Crystal record: Ca2FeNi3Si4 (P-4m2)

Ca2FeNi3Si4 was built from Ca2FeRh3Si4 (P-4m2; itself a constructed crystal) by replacing Rh by Ni.

Structure relaxed by PBEsol in the program VASP. Also run on that structure: MS-PBEl (VASP). Relaxed separately: the machine-learned potential SevenNet-l3i5 and r2SCAN (GPAW).

Computing times, on virtual CPUs of a shared Intel Xeon server
Method | k-points | One run
PBEsol (VASP) | 8×8×3 | not given
MS-PBEl (VASP) | 8×8×3 | not given
r2SCAN (GPAW) | 8×8×3 | 3.9 min on 8 CPUs
SevenNet-l3i5 | n/a | under 1 s on 1 CPU
One run is the wall time to compute the 10-atom cell from scratch, at fixed geometry with those k-points, plus any analysis of its bands, orbitals and charges, which differs between methods.

The properties listed below are for a state with no moment on Fe or Ni. MS-PBEl is a meta-GGA “made simple”, meant for molecules on metals. The density of states is a broadened average over interpolated bands, and can be 20% or more from the value at the Fermi level itself.

The crystal is tetragonal (P-4m2). Its primitive cell in JSON:
{"lattice_angstrom": [[0.0, 0.0, 3.9005], [-3.9005, 0.0, 0.0], [0.0, -9.7364, 0.0]], "species": ["Si", "Si", "Si", "Si", "Ca", "Ca", "Fe", "Ni", "Ni", "Ni"], "fractional": [[0.0, 0.5, 0.62], [0.5, 0.0, 0.38], [0.0, 0.5, 0.8795], [0.5, 0.0, 0.1205], [0.0, 0.5, 0.2507], [0.5, 0.0, 0.7493], [0.0, 0.0, 0.0], [0.5, 0.5, 0.0], [0.5, 0.5, 0.5], [0.0, 0.0, 0.5]]}

Property | Method and value
Formation energy (eV/atom) | PBEsol gives −0.659, SevenNet-l3i5 gives −0.606, r2SCAN gives −0.559
Volume per atom (Å³) | PBEsol gives 14.81, SevenNet-l3i5 gives 15.35, r2SCAN gives 15.12
Bulk modulus (GPa) | SevenNet-l3i5 gives 106
Density of states at E_F (states/eV per atom) | PBEsol gives 0.51, MS-PBEl gives 0.44, r2SCAN gives 0.46

It has no band gap in PBEsol.

At 0 K, SevenNet-l3i5 finds no imaginary vibration in a supercell of 40 atoms.